Relaxed surfaces of PtScAl (I4mm)

Miller indices refer to the conventional cell with roughly a = 3.2 Å, c = 9.3 Å. A slab's termination, or an adsorbate's site, needn't be the most stable one. Unless it was free, the lattice is the bulk crystal's, which may come from another functional.

A (001) slab (3 Al, 3 Pt and 3 Sc atoms), relaxed in r2SCAN with the first 3 atoms held:
9
Lattice="3.1438 0 0 0 3.1438 0 0 0 28.5332" pbc="T T F"
Sc 1.572 1.572 12.689
Pt 0 0 14.489
Al 1.572 1.572 15.844
Sc 0 0 7.572
Pt 1.572 1.572 9.17
Al 0 0 10.616
Sc 0 0 17.907
Pt 1.572 1.572 19.809
Al 0 0 21.011
